Relaxed surfaces of AlCr4B5 (Cmcm)

Miller indices refer to the conventional cell with roughly a = 3.0 Å, b = 39.8 Å, c = 2.9 Å. A slab's termination, or an adsorbate's site, needn't be the most stable one. Unless it was free, the lattice is the bulk crystal's, which may come from another functional.

A (010) slab (4 Al, 20 B and 16 Cr atoms), relaxed in r2SCAN:
40
Lattice="2.9711 0 0 0 5.8814 0 0 0 32.5175" pbc="T T F"
Al 0 2.295 7.083
Al 0 5.235 7.083
Cr 1.486 0.829 8.665
Cr 1.486 3.77 8.665
B 0 2.292 9.321
B 0 5.233 9.321
B 0 0.819 10.304
B 0 3.759 10.304
Cr 1.486 2.286 10.922
Cr 1.486 5.227 10.922
Cr 0 0.806 12.567
Cr 0 3.746 12.567
B 1.486 2.277 13.159
B 1.486 5.218 13.159
B 1.486 0.806 14.117
B 1.486 3.747 14.117
Cr 0 2.266 14.938
Cr 0 5.207 14.938
B 1.486 0.807 15.828
B 1.486 3.748 15.828
B 1.486 2.265 16.689
B 1.486 5.206 16.689
Cr 0 0.806 17.58
Cr 0 3.746 17.58
B 1.486 2.266 18.401
B 1.486 5.206 18.401
B 1.486 0.795 19.358
B 1.486 3.736 19.358
Cr 0 2.266 19.951
Cr 0 5.207 19.951
Cr 1.486 0.786 21.595
Cr 1.486 3.726 21.595
B 0 2.253 22.213
B 0 5.194 22.213
B 0 0.78 23.196
B 0 3.72 23.196
Cr 1.486 2.243 23.852
Cr 1.486 5.184 23.852
Al 0 0.777 25.435
Al 0 3.718 25.435

A (010) slab with Al2 beyond the crystal's formula (10 Al, 40 B and 32 Cr atoms, net moment 1.6 μB), relaxed in r2SCAN:
82
Lattice="2.9711 0 0 0 11.7628 0 0 0 35.7996" pbc="T T F"
Al 0 3.694 7.159
Al 1.486 2.055 8.667
Al 1.486 5.347 8.658
Al 1.486 8.131 8.737
Al 1.486 11.018 8.746
Cr 0 3.7 10.22
Cr 0 0.723 10.335
Cr 0 6.672 10.343
Cr 0 9.581 10.339
B 1.486 2.216 10.917
B 1.486 5.172 10.924
B 1.486 8.113 10.988
B 1.486 11.038 10.984
B 1.486 0.756 11.943
B 1.486 3.692 11.888
B 1.486 6.626 11.961
B 1.486 9.574 11.973
Cr 0 2.243 12.539
Cr 0 5.143 12.538
Cr 0 8.103 12.585
Cr 0 11.042 12.582
Cr 1.486 0.747 14.21
Cr 1.486 3.678 14.19
Cr 1.486 6.614 14.209
Cr 1.486 9.562 14.222
B 0 2.212 14.795
B 0 5.149 14.789
B 0 8.089 14.808
B 0 11.037 14.808
B 0 0.744 15.759
B 0 3.681 15.752
B 0 6.616 15.756
B 0 9.563 15.765
Cr 1.486 2.201 16.578
Cr 1.486 5.138 16.574
Cr 1.486 8.079 16.579
Cr 1.486 11.026 16.584
B 0 0.745 17.471
B 0 3.681 17.466
B 0 6.619 17.467
B 0 9.565 17.472
B 0 2.2 18.334
B 0 5.136 18.329
B 0 8.079 18.326
B 0 11.025 18.333
Cr 1.486 0.743 19.225
Cr 1.486 3.679 19.223
Cr 1.486 6.62 19.217
Cr 1.486 9.564 19.22
B 0 2.199 20.048
B 0 5.136 20.041
B 0 8.081 20.034
B 0 11.028 20.044
B 0 0.731 21.012
B 0 3.668 21.006
B 0 6.606 20.988
B 0 9.555 20.992
Cr 1.486 2.201 21.609
Cr 1.486 5.135 21.59
Cr 1.486 8.079 21.576
Cr 1.486 11.032 21.589
Cr 0 6.601 23.212
Cr 0 9.539 23.219
Cr 0 0.737 23.263
Cr 0 3.639 23.262
B 1.486 5.126 23.842
B 1.486 8.074 23.833
B 1.486 11.018 23.839
B 1.486 2.189 23.907
B 1.486 6.61 24.811
B 1.486 9.532 24.816
B 1.486 0.71 24.875
B 1.486 3.668 24.874
Cr 0 5.163 25.46
Cr 0 8.073 25.451
Cr 0 10.968 25.465
Cr 0 2.182 25.577
Al 1.486 6.636 27.049
Al 1.486 0.538 27.142
Al 1.486 3.831 27.136
Al 1.486 9.497 27.073
Al 0 2.187 28.647

A (010) slab with Al4 beyond the crystal's formula (12 Al, 40 B and 32 Cr atoms), relaxed in r2SCAN:
84
Lattice="2.9711 0 0 0 11.7628 0 0 0 35.7996" pbc="T T F"
Al 0 0.822 7.016
Al 0 3.626 7.018
Al 1.486 5.218 8.672
Al 1.486 8.117 8.722
Al 1.486 11.002 8.682
Al 1.486 2.222 8.796
Cr 0 0.738 10.315
Cr 0 3.72 10.308
Cr 0 6.653 10.31
Cr 0 9.572 10.311
B 1.486 11.041 10.948
B 1.486 2.225 10.971
B 1.486 5.173 10.952
B 1.486 8.109 10.961
B 1.486 0.746 11.937
B 1.486 3.699 11.938
B 1.486 9.574 11.937
B 1.486 6.635 11.952
Cr 0 2.226 12.56
Cr 0 5.169 12.564
Cr 0 8.105 12.565
Cr 0 11.041 12.567
Cr 1.486 0.74 14.207
Cr 1.486 3.682 14.206
Cr 1.486 6.62 14.211
Cr 1.486 9.562 14.211
B 0 2.212 14.8
B 0 5.154 14.8
B 0 8.093 14.801
B 0 11.033 14.802
B 0 0.741 15.757
B 0 3.682 15.757
B 0 6.622 15.758
B 0 9.562 15.759
Cr 1.486 2.2 16.577
Cr 1.486 5.14 16.578
Cr 1.486 8.083 16.579
Cr 1.486 11.023 16.579
B 0 0.743 17.469
B 0 3.682 17.469
B 0 6.622 17.469
B 0 9.564 17.469
B 0 2.199 18.33
B 0 5.139 18.33
B 0 8.081 18.33
B 0 11.022 18.33
Cr 1.486 0.742 19.221
Cr 1.486 3.682 19.222
Cr 1.486 6.621 19.22
Cr 1.486 9.562 19.22
B 0 2.2 20.042
B 0 5.141 20.042
B 0 8.082 20.041
B 0 11.023 20.041
B 0 0.728 21
B 0 3.67 20.999
B 0 6.611 20.997
B 0 9.552 20.998
Cr 1.486 2.2 21.593
Cr 1.486 5.142 21.593
Cr 1.486 8.083 21.589
Cr 1.486 11.025 21.589
Cr 0 0.713 23.236
Cr 0 3.656 23.24
Cr 0 6.604 23.232
Cr 0 9.539 23.234
B 1.486 11.009 23.847
B 1.486 2.183 23.861
B 1.486 5.135 23.862
B 1.486 8.071 23.863
B 1.486 0.709 24.847
B 1.486 3.657 24.828
B 1.486 9.536 24.838
B 1.486 6.604 24.851
Cr 0 2.162 25.492
Cr 0 5.144 25.483
Cr 0 8.073 25.488
Cr 0 10.991 25.489
Al 1.486 3.66 27.003
Al 1.486 0.664 27.127
Al 1.486 6.643 27.117
Al 1.486 9.527 27.077
Al 0 2.256 28.781
Al 0 5.06 28.783

A (010) slab with Al6 beyond the crystal's formula (14 Al, 40 B and 32 Cr atoms), relaxed in r2SCAN:
86
Lattice="2.9711 0 0 0 11.7628 0 0 0 35.7996" pbc="T T F"
Al 0 0.747 6.759
Al 0 3.637 7.017
Al 0 9.623 7.011
Al 1.486 2.135 8.732
Al 1.486 5.211 8.663
Al 1.486 8.056 8.664
Al 1.486 11.124 8.731
Cr 0 3.69 10.287
Cr 0 6.633 10.309
Cr 0 9.576 10.29
Cr 0 0.749 10.376
B 1.486 5.157 10.938
B 1.486 8.099 10.939
B 1.486 2.217 10.971
B 1.486 11.038 10.972
B 1.486 3.693 11.933
B 1.486 6.626 11.935
B 1.486 9.562 11.935
B 1.486 0.745 11.973
Cr 0 5.157 12.548
Cr 0 8.101 12.55
Cr 0 2.237 12.571
Cr 0 11.02 12.571
Cr 1.486 0.74 14.217
Cr 1.486 3.684 14.205
Cr 1.486 6.622 14.201
Cr 1.486 9.557 14.205
B 0 2.211 14.805
B 0 5.154 14.796
B 0 8.09 14.798
B 0 11.032 14.803
B 0 0.739 15.761
B 0 3.684 15.758
B 0 6.621 15.754
B 0 9.561 15.758
Cr 1.486 2.201 16.579
Cr 1.486 5.143 16.577
Cr 1.486 8.081 16.578
Cr 1.486 11.022 16.581
B 0 0.741 17.47
B 0 3.683 17.469
B 0 6.624 17.467
B 0 9.564 17.469
B 0 2.2 18.33
B 0 5.141 18.328
B 0 8.081 18.33
B 0 11.021 18.332
Cr 1.486 0.739 19.222
Cr 1.486 3.682 19.22
Cr 1.486 6.623 19.218
Cr 1.486 9.564 19.222
B 0 2.199 20.041
B 0 5.143 20.038
B 0 8.084 20.041
B 0 11.024 20.044
B 0 0.728 21.003
B 0 3.671 20.994
B 0 6.613 20.996
B 0 9.555 21.001
Cr 1.486 2.198 21.593
Cr 1.486 5.143 21.582
Cr 1.486 8.088 21.594
Cr 1.486 11.023 21.598
Cr 0 3.645 23.227
Cr 0 6.625 23.228
Cr 0 9.544 23.249
Cr 0 0.725 23.251
B 1.486 5.137 23.826
B 1.486 2.19 23.865
B 1.486 8.083 23.865
B 1.486 11.018 23.864
B 1.486 3.664 24.828
B 1.486 6.607 24.828
B 1.486 0.725 24.86
B 1.486 9.546 24.86
Cr 0 5.132 25.423
Cr 0 2.191 25.512
Cr 0 8.069 25.509
Cr 0 11.011 25.49
Al 1.486 0.669 27.135
Al 1.486 3.746 27.067
Al 1.486 6.521 27.067
Al 1.486 9.59 27.135
Al 0 2.242 28.781
Al 0 8.022 28.788
Al 0 5.135 29.037

A (010) slab with Al4 beyond the crystal's formula (8 Al, 20 B and 16 Cr atoms), relaxed in r2SCAN:
44
Lattice="2.9711 0 0 0 5.8814 0 0 0 35.7996" pbc="T T F"
Al 0 0.74 6.802
Al 0 3.681 6.802
Al 1.486 2.215 8.681
Al 1.486 5.156 8.681
Cr 0 0.748 10.328
Cr 0 3.688 10.328
B 1.486 2.214 10.952
B 1.486 5.155 10.952
B 1.486 0.744 11.944
B 1.486 3.684 11.944
Cr 0 2.214 12.563
Cr 0 5.155 12.563
Cr 1.486 0.739 14.207
Cr 1.486 3.68 14.207
B 0 2.21 14.802
B 0 5.151 14.802
B 0 0.74 15.758
B 0 3.681 15.758
Cr 1.486 2.2 16.579
Cr 1.486 5.141 16.579
B 0 0.741 17.469
B 0 3.682 17.469
B 0 2.199 18.33
B 0 5.14 18.33
Cr 1.486 0.741 19.221
Cr 1.486 3.681 19.221
B 0 2.201 20.041
B 0 5.142 20.041
B 0 0.731 20.998
B 0 3.671 20.998
Cr 1.486 2.202 21.592
Cr 1.486 5.142 21.592
Cr 0 0.726 23.236
Cr 0 3.667 23.236
B 1.486 2.197 23.855
B 1.486 5.138 23.855
B 1.486 0.726 24.847
B 1.486 3.667 24.847
Cr 0 2.193 25.471
Cr 0 5.134 25.471
Al 1.486 0.725 27.119
Al 1.486 3.666 27.119
Al 0 2.201 28.998
Al 0 5.141 28.998
